Relaxed structures from a DFT study of the B20 CoSi(001) / 15.6 O atoms per nm² / B20 CoSi(001) junction

They can include metastable forms and reference structures, such as a clean host or a free molecule. Learned potentials proposed many of the starting structures, and made any amorphous part.

One of the parted halves (Co41OSi39), relaxed in r2SCAN with the first 32 atoms held:
81
Lattice="8.7648 0 0 0 8.7648 0 0 0 40" pbc="T T F"
Co 3.009 0.207 28.49
Co 7.391 0.207 28.49
Si 3.877 2.446 28.537
Si 8.259 2.446 28.537
Co 3.009 4.59 28.49
Co 7.391 4.59 28.49
Si 3.877 6.828 28.537
Si 8.259 6.828 28.537
Si 0.865 0.254 29.357
Si 5.247 0.254 29.357
Co 1.732 2.399 29.404
Co 6.115 2.399 29.404
Si 0.865 4.637 29.357
Si 5.247 4.637 29.357
Co 1.732 6.781 29.404
Co 6.115 6.781 29.404
Si 3.056 1.075 30.728
Si 7.439 1.075 30.728
Co 3.924 3.313 30.681
Co 8.306 3.313 30.681
Si 3.056 5.457 30.728
Si 7.439 5.457 30.728
Co 3.924 7.696 30.681
Co 8.306 7.696 30.681
Si 1.685 3.266 31.549
Si 6.068 3.266 31.549
Si 1.685 7.648 31.549
Si 6.068 7.648 31.549
Co 0.818 1.122 31.596
Co 5.2 1.122 31.596
Co 0.818 5.504 31.596
Co 5.2 5.504 31.596
O 4.321 4.972 21.189
Si 3.129 1.214 22.037
Si 7.54 1.154 22.002
Si 7.501 5.535 21.985
Co 8.286 7.733 22.04
Co 8.333 3.34 22.075
Co 4.034 3.375 22.056
Co 2.95 5.658 22.068
Co 3.959 7.833 22.057
Si 1.767 3.355 22.648
Si 1.729 7.61 22.583
Si 6.117 7.711 22.649
Si 6.198 3.188 22.683
Co 5.28 5.507 22.663
Co 0.928 1.152 22.838
Co 5.266 1.147 22.87
Co 0.762 5.509 22.927
Co 3.01 0.216 24.138
Co 7.41 0.24 24.144
Co 7.368 4.602 24.131
Si 3.857 6.787 24.065
Si 3.888 2.449 24.171
Si 8.305 2.451 24.163
Co 3.013 4.589 24.195
Si 8.25 6.854 24.154
Si 5.235 4.646 24.932
Si 0.88 0.238 24.952
Si 5.258 0.236 24.957
Co 1.755 2.386 25.035
Co 6.141 2.401 25.018
Si 0.86 4.619 24.986
Co 1.757 6.779 25.017
Co 6.105 6.768 24.982
Si 3.063 1.062 26.348
Co 3.928 3.312 26.304
Co 8.304 3.308 26.317
Si 7.434 5.463 26.341
Co 3.932 7.681 26.277
Co 8.303 7.693 26.304
Si 7.446 1.078 26.351
Si 3.061 5.463 26.354
Co 0.821 1.111 27.21
Co 5.204 1.118 27.203
Si 1.687 3.258 27.169
Si 6.067 3.267 27.16
Co 0.816 5.501 27.207
Co 5.205 5.505 27.207
Si 1.69 7.644 27.155
Si 6.069 7.641 27.151

One of the parted halves (Co42O12Si47), relaxed in r2SCAN with the first 32 atoms held:
101
Lattice="8.7648 0 0 0 8.7648 0 0 0 40" pbc="T T F"
Co 3.009 0.207 28.49
Co 7.391 0.207 28.49
Si 3.877 2.446 28.537
Si 8.259 2.446 28.537
Co 3.009 4.59 28.49
Co 7.391 4.59 28.49
Si 3.877 6.828 28.537
Si 8.259 6.828 28.537
Si 0.865 0.254 29.357
Si 5.247 0.254 29.357
Co 1.732 2.399 29.404
Co 6.115 2.399 29.404
Si 0.865 4.637 29.357
Si 5.247 4.637 29.357
Co 1.732 6.781 29.404
Co 6.115 6.781 29.404
Si 3.056 1.075 30.728
Si 7.439 1.075 30.728
Co 3.924 3.313 30.681
Co 8.306 3.313 30.681
Si 3.056 5.457 30.728
Si 7.439 5.457 30.728
Co 3.924 7.696 30.681
Co 8.306 7.696 30.681
Si 1.685 3.266 31.549
Si 6.068 3.266 31.549
Si 1.685 7.648 31.549
Si 6.068 7.648 31.549
Co 0.818 1.122 31.596
Co 5.2 1.122 31.596
Co 0.818 5.504 31.596
Co 5.2 5.504 31.596
O 7.303 4.234 18.541
O 2.764 6.549 18.9
O 7.464 7.012 18.869
O 4.797 8.255 18.941
O 3.007 3.897 19.012
O 0.393 2.411 19.183
Si 6.755 5.614 19.185
O 5.153 5.718 19.309
O 0.643 8.683 19.416
O 5.011 2.034 19.491
O 0.694 5.027 19.475
Si 8.435 3.761 19.719
Si 2.277 5.217 19.721
Si 4.089 6.994 19.754
Si 3.745 2.905 20.045
Si 8.086 7.971 20.04
Si 5.233 0.524 20.125
O 6.942 0.56 20.132
O 2.671 1.497 20.096
Si 1.012 1.303 20.199
Co 5.994 4.441 20.888
Co 3.014 5.639 21.817
Co 4.069 7.899 21.829
Si 3.065 1.235 21.945
Si 7.391 1.16 21.89
Co 8.175 3.427 21.948
Si 7.464 5.655 21.97
Co 3.927 3.477 22.126
Co 8.304 7.734 22.164
Co 0.827 1.213 22.546
Si 1.801 7.582 22.451
Si 1.68 3.473 22.573
Si 6.082 3.22 22.745
Co 5.213 1.134 22.821
Si 6.11 7.663 22.752
Co 0.779 5.545 22.92
Co 5.255 5.554 22.917
Co 2.983 0.222 24.043
Si 3.798 6.826 24.016
Co 7.425 0.271 24.117
Si 8.303 2.464 24.119
Si 3.864 2.453 24.17
Co 2.989 4.609 24.175
Co 7.379 4.583 24.155
Si 8.259 6.818 24.249
Si 0.859 0.248 24.876
Si 5.236 0.232 24.938
Co 1.723 2.372 25.008
Co 6.134 2.366 25.024
Si 0.868 4.62 24.975
Si 5.234 4.638 24.975
Co 1.746 6.787 25.022
Co 6.131 6.782 25.044
Si 3.051 1.063 26.326
Si 7.453 1.077 26.347
Co 3.93 3.302 26.307
Co 8.312 3.304 26.306
Si 3.06 5.465 26.345
Co 3.917 7.694 26.272
Co 8.318 7.714 26.325
Si 7.438 5.454 26.364
Co 0.821 1.119 27.208
Co 5.192 1.113 27.203
Si 1.691 3.255 27.156
Si 6.068 3.258 27.162
Co 0.821 5.504 27.212
Co 5.196 5.502 27.215
Si 1.69 7.653 27.156
Si 6.053 7.652 27.165

One of the parted halves (Co44O12Si46), relaxed in r2SCAN with the first 32 atoms held:
102
Lattice="8.7648 0 0 0 8.7648 0 0 0 40" pbc="T T F"
Si 0.047 0.868 6.547
Si 4.429 0.868 6.547
Co 0.915 3.106 6.5
Co 5.297 3.106 6.5
Si 0.047 5.25 6.547
Si 4.429 5.25 6.547
Co 0.915 7.488 6.5
Co 5.297 7.488 6.5
Co 2.191 0.915 7.415
Co 6.574 0.915 7.415
Si 3.059 3.059 7.368
Si 7.441 3.059 7.368
Co 2.191 5.297 7.415
Co 6.574 5.297 7.415
Si 3.059 7.441 7.368
Si 7.441 7.441 7.368
Co 0 0 8.691
Co 4.382 0 8.691
Si 0.868 2.238 8.738
Si 5.25 2.238 8.738
Co 0 4.382 8.691
Co 4.382 4.382 8.691
Si 0.868 6.621 8.738
Si 5.25 6.621 8.738
Si 2.238 0.047 9.559
Si 6.621 0.047 9.559
Co 3.106 2.191 9.606
Co 7.488 2.191 9.606
Si 2.238 4.429 9.559
Si 6.621 4.429 9.559
Co 3.106 6.574 9.606
Co 7.488 6.574 9.606
Si 0.046 0.864 10.931
Si 4.427 0.862 10.933
Co 0.911 3.104 10.89
Co 5.298 3.101 10.878
Si 4.425 5.245 10.935
Si 0.06 5.25 10.937
Co 0.915 7.483 10.893
Co 5.29 7.484 10.889
Si 3.043 3.067 11.745
Si 7.439 3.063 11.75
Co 2.183 0.911 11.782
Co 6.575 0.894 11.787
Co 2.2 5.294 11.82
Co 6.572 5.302 11.779
Si 3.055 7.437 11.759
Si 7.429 7.433 11.756
Co 4.344 0.014 13.082
Si 5.248 2.226 13.092
Co 0.003 4.397 13.072
Co 4.374 4.364 13.066
Si 0.867 6.607 13.148
Si 5.244 6.608 13.128
Co 8.731 8.751 13.063
Si 0.839 2.221 13.164
Si 2.142 0.105 13.943
Co 3.056 2.206 13.906
Co 7.477 2.178 13.918
Si 6.661 4.465 13.917
Si 6.657 0.071 13.998
Co 3.123 6.569 13.973
Co 7.487 6.564 14.021
Si 2.315 4.46 14.082
Co 5.43 3.164 15.136
Co 0.946 3.158 15.244
Co 0.88 7.492 15.239
Co 5.251 7.496 15.192
Si 4.365 0.993 15.355
Si 0.078 5.23 15.425
Si 4.458 5.231 15.559
Co 8.69 0.881 15.727
Co 2.274 1.042 16.044
Si 7.563 2.974 16.034
Si 3.064 7.635 15.961
Co 3.29 3.254 16.056
Si 7.379 7.642 16.142
Co 6.329 0.923 16.182
Co 6.623 5.333 16.262
Co 2.294 5.559 16.357
Co 0.001 6.401 17.292
Co 5.846 3.125 17.47
Si 0.511 0.889 17.904
Si 5.242 0.455 18.07
O 2.14 1.127 18.113
Si 3.114 2.481 18.06
Si 3.455 6.593 18.305
Si 1.775 4.837 18.41
O 4.082 8.093 18.416
Si 7.889 3.344 18.473
O 4.577 1.886 18.623
O 0.142 4.631 18.62
Si 6.163 5.375 18.554
Si 7.518 7.673 18.767
O 0.265 8.271 18.833
O 8.637 2.022 18.946
O 4.612 5.619 18.894
O 6.468 0.099 19.099
O 2.471 3.533 19.124
O 6.533 3.876 19.263
O 2.194 6.195 19.283
O 6.99 6.39 19.587

One of the parted halves (Co41Si39), relaxed in r2SCAN with the first 32 atoms held:
80
Lattice="8.7648 0 0 0 8.7648 0 0 0 40" pbc="T T F"
Co 3.009 0.207 28.49
Co 7.391 0.207 28.49
Si 3.877 2.446 28.537
Si 8.259 2.446 28.537
Co 3.009 4.59 28.49
Co 7.391 4.59 28.49
Si 3.877 6.828 28.537
Si 8.259 6.828 28.537
Si 0.865 0.254 29.357
Si 5.247 0.254 29.357
Co 1.732 2.399 29.404
Co 6.115 2.399 29.404
Si 0.865 4.637 29.357
Si 5.247 4.637 29.357
Co 1.732 6.781 29.404
Co 6.115 6.781 29.404
Si 3.056 1.075 30.728
Si 7.439 1.075 30.728
Co 3.924 3.313 30.681
Co 8.306 3.313 30.681
Si 3.056 5.457 30.728
Si 7.439 5.457 30.728
Co 3.924 7.696 30.681
Co 8.306 7.696 30.681
Si 1.685 3.266 31.549
Si 6.068 3.266 31.549
Si 1.685 7.648 31.549
Si 6.068 7.648 31.549
Co 0.818 1.122 31.596
Co 5.2 1.122 31.596
Co 0.818 5.504 31.596
Co 5.2 5.504 31.596
Si 3.113 1.193 22.038
Si 7.498 1.172 22.011
Si 7.434 5.544 22.021
Co 8.271 7.74 22.046
Co 8.294 3.35 22.063
Co 3.938 3.4 22.133
Co 2.959 5.589 22.06
Co 3.928 7.736 22.075
Si 1.729 3.342 22.597
Si 6.12 3.274 22.613
Si 1.711 7.639 22.59
Si 6.094 7.67 22.642
Co 0.899 1.146 22.834
Co 5.257 1.131 22.847
Co 5.275 5.497 22.842
Co 0.764 5.517 22.885
Co 3.004 0.218 24.138
Co 7.398 0.232 24.134
Si 8.284 2.454 24.145
Si 3.846 6.794 24.09
Si 3.898 2.435 24.171
Co 3.031 4.598 24.162
Co 7.38 4.59 24.152
Si 8.253 6.849 24.155
Si 0.871 0.243 24.947
Si 5.253 0.238 24.952
Co 1.753 2.395 25.018
Co 6.138 2.394 25.02
Si 0.863 4.618 24.964
Si 5.254 4.639 24.961
Co 1.744 6.771 25.019
Co 6.128 6.783 25.018
Si 3.058 1.067 26.346
Si 7.443 1.075 26.347
Co 3.926 3.311 26.301
Co 8.307 3.304 26.31
Si 3.061 5.46 26.35
Si 7.441 5.458 26.348
Co 3.927 7.684 26.285
Co 8.307 7.696 26.306
Co 0.821 1.113 27.206
Co 5.198 1.118 27.204
Si 1.687 3.258 27.163
Si 6.069 3.262 27.161
Co 0.818 5.499 27.207
Co 5.202 5.502 27.209
Si 1.689 7.643 27.157
Si 6.065 7.646 27.16

One of the parted halves (Co43Si38), relaxed in r2SCAN with the first 32 atoms held:
81
Lattice="8.7648 0 0 0 8.7648 0 0 0 40" pbc="T T F"
Si 0.047 0.868 6.547
Si 4.429 0.868 6.547
Co 0.915 3.106 6.5
Co 5.297 3.106 6.5
Si 0.047 5.25 6.547
Si 4.429 5.25 6.547
Co 0.915 7.488 6.5
Co 5.297 7.488 6.5
Co 2.191 0.915 7.415
Co 6.574 0.915 7.415
Si 3.059 3.059 7.368
Si 7.441 3.059 7.368
Co 2.191 5.297 7.415
Co 6.574 5.297 7.415
Si 3.059 7.441 7.368
Si 7.441 7.441 7.368
Co 0 0 8.691
Co 4.382 0 8.691
Si 0.868 2.238 8.738
Si 5.25 2.238 8.738
Co 0 4.382 8.691
Co 4.382 4.382 8.691
Si 0.868 6.621 8.738
Si 5.25 6.621 8.738
Si 2.238 0.047 9.559
Si 6.621 0.047 9.559
Co 3.106 2.191 9.606
Co 7.488 2.191 9.606
Si 2.238 4.429 9.559
Si 6.621 4.429 9.559
Co 3.106 6.574 9.606
Co 7.488 6.574 9.606
Si 0.046 0.864 10.925
Si 4.43 0.86 10.937
Co 0.915 3.1 10.889
Co 5.292 3.101 10.881
Si 0.052 5.247 10.931
Si 4.426 5.247 10.938
Co 0.922 7.485 10.894
Co 5.294 7.483 10.892
Si 7.425 3.069 11.737
Co 2.194 0.912 11.792
Co 6.57 0.897 11.792
Si 3.054 3.059 11.752
Co 2.191 5.28 11.815
Co 6.568 5.307 11.788
Si 3.066 7.428 11.762
Si 7.429 7.435 11.756
Co 8.754 8.743 13.047
Co 4.368 0 13.087
Si 0.837 2.196 13.135
Si 5.245 2.229 13.129
Co 4.373 4.377 13.07
Co 8.76 4.38 13.064
Si 0.871 6.591 13.131
Si 5.252 6.618 13.168
Si 2.212 0.04 13.927
Co 3.093 2.186 13.945
Co 7.443 2.245 13.889
Si 6.614 4.456 13.937
Si 6.642 0.058 13.983
Si 2.291 4.387 14.03
Co 3.122 6.571 13.975
Co 7.495 6.591 13.981
Co 0.865 3.031 15.21
Co 5.347 3.146 15.218
Co 0.902 7.475 15.223
Co 8.711 0.841 15.345
Si 0.045 5.124 15.335
Co 5.231 7.501 15.281
Si 4.357 0.941 15.523
Si 4.439 5.244 15.55
Co 2.148 0.957 15.956
Co 6.512 0.961 16.033
Si 7.477 3.048 16.075
Co 3.147 3.205 16.055
Co 6.694 5.3 16.102
Co 2.203 5.354 16.079
Si 3.021 7.528 16.121
Si 7.379 7.619 16.189
Co 0.139 6.339 17.109

One of the parted halves (Co42O12Si47), relaxed in r2SCAN with the first 32 atoms held:
101
Lattice="8.7648 0 0 0 8.7648 0 0 0 40" pbc="T T F"
Co 3.009 0.207 28.49
Co 7.391 0.207 28.49
Si 3.877 2.446 28.537
Si 8.259 2.446 28.537
Co 3.009 4.59 28.49
Co 7.391 4.59 28.49
Si 3.877 6.828 28.537
Si 8.259 6.828 28.537
Si 0.865 0.254 29.357
Si 5.247 0.254 29.357
Co 1.732 2.399 29.404
Co 6.115 2.399 29.404
Si 0.865 4.637 29.357
Si 5.247 4.637 29.357
Co 1.732 6.781 29.404
Co 6.115 6.781 29.404
Si 3.056 1.075 30.728
Si 7.439 1.075 30.728
Co 3.924 3.313 30.681
Co 8.306 3.313 30.681
Si 3.056 5.457 30.728
Si 7.439 5.457 30.728
Co 3.924 7.696 30.681
Co 8.306 7.696 30.681
Si 1.685 3.266 31.549
Si 6.068 3.266 31.549
Si 1.685 7.648 31.549
Si 6.068 7.648 31.549
Co 0.818 1.122 31.596
Co 5.2 1.122 31.596
Co 0.818 5.504 31.596
Co 5.2 5.504 31.596
O 7.621 4.497 18.022
O 7.117 1.866 18.562
O 7.621 7.13 18.798
Si 7.03 5.658 19.02
O 3.261 6.904 18.974
O 5.31 8.599 19.123
Si 7.63 3.297 19.181
O 2.847 4.231 19.171
O 0.675 0.168 19.385
O 4.9 2.464 19.388
O 5.463 5.891 19.416
O 0.931 6.137 19.528
Si 5.99 1.23 19.578
O 0.361 2.883 19.769
Si 2.47 5.72 19.806
Si 4.566 7.324 19.859
Si 0.051 7.492 19.889
O 2.62 1.667 20.082
Si 3.577 3.101 20.097
Si 0.966 1.439 20.359
Co 6.243 4.383 20.685
Si 7.213 1.047 21.718
Si 3.116 1.165 21.924
Co 8.257 3.284 21.859
Si 7.492 5.611 21.966
Co 2.982 5.662 21.982
Co 3.986 7.764 21.985
Co 8.288 7.753 22.031
Co 3.961 3.537 22.166
Si 1.737 7.646 22.545
Co 0.842 1.193 22.614
Si 6.091 7.665 22.643
Si 6.129 3.211 22.678
Si 1.731 3.411 22.682
Co 5.158 1.153 22.91
Co 0.799 5.543 22.923
Co 5.286 5.523 22.899
Co 2.976 0.198 24.101
Co 7.404 0.253 24.051
Si 8.283 2.446 24.071
Co 7.403 4.558 24.117
Si 3.847 6.798 24.111
Si 3.848 2.454 24.192
Co 3.003 4.62 24.232
Si 8.256 6.848 24.182
Si 0.845 0.249 24.888
Si 5.246 0.224 24.953
Co 1.715 2.375 25.012
Co 6.156 2.374 25.016
Si 0.861 4.627 24.984
Si 5.255 4.626 24.963
Co 1.737 6.785 25.045
Co 6.141 6.789 25.029
Si 3.051 1.065 26.338
Si 7.447 1.068 26.332
Co 3.933 3.3 26.321
Co 8.304 3.299 26.286
Si 7.439 5.451 26.341
Co 3.922 7.691 26.3
Co 8.31 7.71 26.305
Si 3.061 5.468 26.369
Co 0.812 1.121 27.202
Co 5.199 1.113 27.203
Si 1.683 3.257 27.157
Si 6.073 3.257 27.16
Co 0.811 5.5 27.212
Co 5.208 5.499 27.211
Si 6.065 7.647 27.162
Si 1.679 7.655 27.163

One of the parted halves (Co44O11Si46), relaxed in r2SCAN with the first 32 atoms held:
101
Lattice="8.7648 0 0 0 8.7648 0 0 0 40" pbc="T T F"
Si 0.047 0.868 6.547
Si 4.429 0.868 6.547
Co 0.915 3.106 6.5
Co 5.297 3.106 6.5
Si 0.047 5.25 6.547
Si 4.429 5.25 6.547
Co 0.915 7.488 6.5
Co 5.297 7.488 6.5
Co 2.191 0.915 7.415
Co 6.574 0.915 7.415
Si 3.059 3.059 7.368
Si 7.441 3.059 7.368
Co 2.191 5.297 7.415
Co 6.574 5.297 7.415
Si 3.059 7.441 7.368
Si 7.441 7.441 7.368
Co 0 0 8.691
Co 4.382 0 8.691
Si 0.868 2.238 8.738
Si 5.25 2.238 8.738
Co 0 4.382 8.691
Co 4.382 4.382 8.691
Si 0.868 6.621 8.738
Si 5.25 6.621 8.738
Si 2.238 0.047 9.559
Si 6.621 0.047 9.559
Co 3.106 2.191 9.606
Co 7.488 2.191 9.606
Si 2.238 4.429 9.559
Si 6.621 4.429 9.559
Co 3.106 6.574 9.606
Co 7.488 6.574 9.606
Si 0.046 0.863 10.931
Si 4.426 0.862 10.936
Co 0.911 3.103 10.89
Co 5.296 3.1 10.88
Si 0.058 5.25 10.936
Si 4.423 5.244 10.935
Co 0.916 7.483 10.892
Co 5.289 7.484 10.889
Si 3.043 3.063 11.75
Si 7.437 3.06 11.748
Co 2.183 0.91 11.787
Co 6.573 0.894 11.787
Co 2.197 5.293 11.819
Co 6.57 5.3 11.777
Si 3.054 7.436 11.76
Si 7.428 7.434 11.755
Co 4.34 0.012 13.086
Si 5.244 2.222 13.103
Co 0.002 4.392 13.069
Co 4.373 4.362 13.068
Si 0.867 6.608 13.147
Si 5.241 6.609 13.126
Co 8.732 8.751 13.064
Si 0.838 2.218 13.157
Co 3.058 2.199 13.919
Co 7.474 2.17 13.916
Si 6.652 4.454 13.908
Si 2.143 0.107 13.956
Si 6.657 0.072 14.002
Co 3.119 6.566 13.977
Co 7.488 6.571 14.004
Si 2.31 4.45 14.077
Co 0.942 3.139 15.238
Co 5.423 3.152 15.156
Co 0.878 7.49 15.242
Co 5.255 7.503 15.189
Si 4.379 0.996 15.388
Si 0.082 5.216 15.406
Si 4.445 5.224 15.529
Co 8.694 0.876 15.751
Si 7.554 2.985 16.012
Si 3.07 7.627 15.969
Co 2.281 1.042 16.067
Co 3.279 3.253 16.082
Si 7.373 7.634 16.148
Co 6.351 0.935 16.22
Co 6.618 5.362 16.154
Co 2.277 5.544 16.35
Co 0.015 6.381 17.274
Co 6.007 3.238 17.592
Si 0.524 0.867 17.936
Si 5.267 0.499 18.128
O 2.157 1.129 18.13
Si 3.139 2.489 18.101
Si 3.433 6.652 18.311
Si 1.771 4.836 18.42
Si 6.083 5.314 18.368
O 4.082 8.139 18.448
Si 7.87 3.324 18.544
O 4.603 1.933 18.702
O 0.133 4.61 18.655
Si 7.496 7.612 18.744
O 0.242 8.238 18.842
O 4.583 5.646 18.855
O 8.693 2.02 18.977
O 6.465 0.034 19.156
O 2.484 3.551 19.152
O 2.174 6.217 19.274
O 6.956 6.254 19.46

One of the parted halves (Co41OSi39), relaxed in r2SCAN with the first 32 atoms held:
81
Lattice="8.7648 0 0 0 8.7648 0 0 0 40" pbc="T T F"
Co 3.009 0.207 28.49
Co 7.391 0.207 28.49
Si 3.877 2.446 28.537
Si 8.259 2.446 28.537
Co 3.009 4.59 28.49
Co 7.391 4.59 28.49
Si 3.877 6.828 28.537
Si 8.259 6.828 28.537
Si 0.865 0.254 29.357
Si 5.247 0.254 29.357
Co 1.732 2.399 29.404
Co 6.115 2.399 29.404
Si 0.865 4.637 29.357
Si 5.247 4.637 29.357
Co 1.732 6.781 29.404
Co 6.115 6.781 29.404
Si 3.056 1.075 30.728
Si 7.439 1.075 30.728
Co 3.924 3.313 30.681
Co 8.306 3.313 30.681
Si 3.056 5.457 30.728
Si 7.439 5.457 30.728
Co 3.924 7.696 30.681
Co 8.306 7.696 30.681
Si 1.685 3.266 31.549
Si 6.068 3.266 31.549
Si 1.685 7.648 31.549
Si 6.068 7.648 31.549
Co 0.818 1.122 31.596
Co 5.2 1.122 31.596
Co 0.818 5.504 31.596
Co 5.2 5.504 31.596
O 0.774 3.224 20.609
Si 1.845 3.933 21.58
Si 7.475 1.154 22.041
Co 8.298 3.37 22.002
Si 7.427 5.594 22.041
Co 3.061 5.731 22.011
Si 3.063 1.289 22.08
Co 3.937 3.4 22.106
Co 8.26 7.753 22.065
Co 3.943 7.876 22.071
Si 6.131 3.296 22.625
Si 1.716 7.609 22.584
Si 6.078 7.7 22.647
Co 5.294 5.494 22.843
Co 0.884 1.038 22.866
Co 5.252 1.183 22.872
Co 0.763 5.542 22.902
Si 8.339 2.455 24.119
Co 3.005 4.612 24.097
Co 7.408 4.573 24.126
Si 3.857 6.823 24.067
Co 3.009 0.238 24.151
Co 7.379 0.232 24.152
Si 3.857 2.474 24.161
Si 8.257 6.866 24.175
Si 0.89 4.592 24.94
Si 5.253 4.634 24.945
Si 0.875 0.246 24.967
Si 5.246 0.255 24.96
Co 6.154 2.406 25.019
Co 1.75 6.777 25.02
Co 6.13 6.774 25.016
Co 1.759 2.383 25.069
Si 7.444 1.079 26.348
Co 3.924 3.326 26.295
Co 8.31 3.309 26.303
Si 3.058 5.457 26.33
Si 7.445 5.453 26.343
Co 3.927 7.683 26.28
Co 8.307 7.695 26.316
Si 3.063 1.067 26.357
Co 0.813 1.112 27.219
Co 5.2 1.118 27.209
Si 1.682 3.262 27.173
Si 6.069 3.266 27.157
Co 0.818 5.496 27.202
Co 5.197 5.5 27.202
Si 1.691 7.64 27.16
Si 6.065 7.644 27.158

One of the parted halves (Co44O12Si46, net moment 11.3 μB), relaxed in r2SCAN with the first 32 atoms held:
102
Lattice="8.7648 0 0 0 8.7648 0 0 0 40" pbc="T T F"
Si 0.047 0.868 6.547
Si 4.429 0.868 6.547
Co 0.915 3.106 6.5
Co 5.297 3.106 6.5
Si 0.047 5.25 6.547
Si 4.429 5.25 6.547
Co 0.915 7.488 6.5
Co 5.297 7.488 6.5
Co 2.191 0.915 7.415
Co 6.574 0.915 7.415
Si 3.059 3.059 7.368
Si 7.441 3.059 7.368
Co 2.191 5.297 7.415
Co 6.574 5.297 7.415
Si 3.059 7.441 7.368
Si 7.441 7.441 7.368
Co 0 0 8.691
Co 4.382 0 8.691
Si 0.868 2.238 8.738
Si 5.25 2.238 8.738
Co 0 4.382 8.691
Co 4.382 4.382 8.691
Si 0.868 6.621 8.738
Si 5.25 6.621 8.738
Si 2.238 0.047 9.559
Si 6.621 0.047 9.559
Co 3.106 2.191 9.606
Co 7.488 2.191 9.606
Si 2.238 4.429 9.559
Si 6.621 4.429 9.559
Co 3.106 6.574 9.606
Co 7.488 6.574 9.606
Si 0.05 0.875 10.943
Si 4.424 0.871 10.948
Co 0.924 3.103 10.895
Co 5.291 3.101 10.885
Si 4.418 5.248 10.94
Si 0.06 5.258 10.939
Co 0.92 7.502 10.896
Co 5.293 7.505 10.897
Si 7.438 3.059 11.74
Co 2.189 0.926 11.832
Co 6.567 0.904 11.825
Si 3.044 3.058 11.772
Co 2.185 5.295 11.829
Co 6.571 5.307 11.787
Si 3.044 7.435 11.773
Si 7.431 7.442 11.76
Co 4.327 0.002 13.081
Si 5.238 2.216 13.133
Co 4.354 4.366 13.06
Co 8.746 4.372 13.058
Si 5.225 6.608 13.128
Co 8.741 8.742 13.072
Si 0.864 2.21 13.195
Si 0.879 6.607 13.165
Co 7.497 2.198 13.933
Si 6.615 4.436 13.916
Co 7.504 6.549 13.946
Si 2.165 0.075 14.021
Co 3.115 2.171 14.026
Si 2.27 4.408 14.026
Co 3.098 6.57 14.014
Si 6.673 0.101 14.068
Co 5.319 3.151 15.177
Co 5.246 7.538 15.175
Co 0.891 3.124 15.27
Co 0.863 7.469 15.297
Si 4.398 5.245 15.462
Si 8.749 5.227 15.461
Co 8.518 0.823 15.696
Si 4.409 0.945 15.654
Co 2.184 0.996 16.131
Si 7.427 3.018 16.097
Co 6.549 5.378 16.074
Si 7.352 7.483 16.072
Si 3.089 7.566 16.119
Co 2.166 5.369 16.211
Co 3.176 3.233 16.273
Co 6.354 0.568 16.901
Co 5.37 2.71 17.462
Co 8.714 6.353 17.533
Si 0.388 0.899 17.898
Si 6.061 5.425 18.236
O 2.007 1.071 18.25
Si 2.996 2.394 18.336
Si 7.825 3.367 18.343
Si 1.749 4.74 18.354
Si 3.408 6.81 18.403
O 0.115 4.599 18.625
O 4.533 5.684 18.708
Si 7.148 8.131 18.809
O 0.023 8.275 18.765
Si 5.103 0.518 18.864
O 8.493 2.031 18.932
O 6.423 3.946 18.989
O 2.061 6.197 19.103
O 6.977 6.529 19.085
O 3.924 8.173 19.09
O 4.33 1.93 19.2
O 2.346 3.539 19.278
O 6.296 0.177 19.96

One of the parted halves (Co41Si39, net moment 6.8 μB), relaxed in r2SCAN with the first 32 atoms held:
80
Lattice="8.7648 0 0 0 8.7648 0 0 0 40" pbc="T T F"
Co 3.009 0.207 28.49
Co 7.391 0.207 28.49
Si 3.877 2.446 28.537
Si 8.259 2.446 28.537
Co 3.009 4.59 28.49
Co 7.391 4.59 28.49
Si 3.877 6.828 28.537
Si 8.259 6.828 28.537
Si 0.865 0.254 29.357
Si 5.247 0.254 29.357
Co 1.732 2.399 29.404
Co 6.115 2.399 29.404
Si 0.865 4.637 29.357
Si 5.247 4.637 29.357
Co 1.732 6.781 29.404
Co 6.115 6.781 29.404
Si 3.056 1.075 30.728
Si 7.439 1.075 30.728
Co 3.924 3.313 30.681
Co 8.306 3.313 30.681
Si 3.056 5.457 30.728
Si 7.439 5.457 30.728
Co 3.924 7.696 30.681
Co 8.306 7.696 30.681
Si 1.685 3.266 31.549
Si 6.068 3.266 31.549
Si 1.685 7.648 31.549
Si 6.068 7.648 31.549
Co 0.818 1.122 31.596
Co 5.2 1.122 31.596
Co 0.818 5.504 31.596
Co 5.2 5.504 31.596
Si 7.487 1.151 21.948
Co 2.986 5.58 21.934
Si 3.1 1.189 21.976
Co 3.949 3.387 22.048
Co 8.314 3.367 21.996
Si 7.447 5.536 21.958
Co 8.307 7.748 22.001
Co 3.948 7.804 21.956
Si 1.737 3.32 22.578
Si 6.135 3.303 22.561
Si 1.746 7.671 22.561
Si 6.116 7.696 22.568
Co 0.873 1.164 22.844
Co 5.252 1.159 22.841
Co 5.247 5.537 22.83
Co 0.803 5.547 22.87
Si 3.849 6.819 24.049
Co 2.994 0.213 24.126
Co 7.391 0.231 24.112
Si 3.892 2.436 24.141
Si 8.273 2.457 24.127
Co 2.997 4.58 24.119
Co 7.382 4.598 24.117
Si 8.251 6.848 24.135
Si 0.863 0.25 24.94
Si 5.254 0.238 24.93
Si 5.249 4.639 24.936
Co 1.763 2.396 25.012
Co 6.142 2.39 25.005
Si 0.855 4.629 24.957
Co 1.766 6.769 25.004
Co 6.136 6.773 25.004
Si 3.059 1.074 26.342
Si 7.445 1.082 26.343
Co 3.927 3.315 26.279
Co 8.305 3.317 26.295
Si 3.063 5.459 26.339
Si 7.441 5.466 26.339
Co 3.92 7.698 26.261
Co 8.312 7.704 26.289
Si 6.068 3.269 27.146
Si 1.685 7.654 27.148
Si 6.064 7.651 27.143
Co 0.823 1.126 27.203
Co 5.196 1.123 27.198
Si 1.683 3.272 27.151
Co 0.818 5.51 27.202
Co 5.197 5.51 27.199
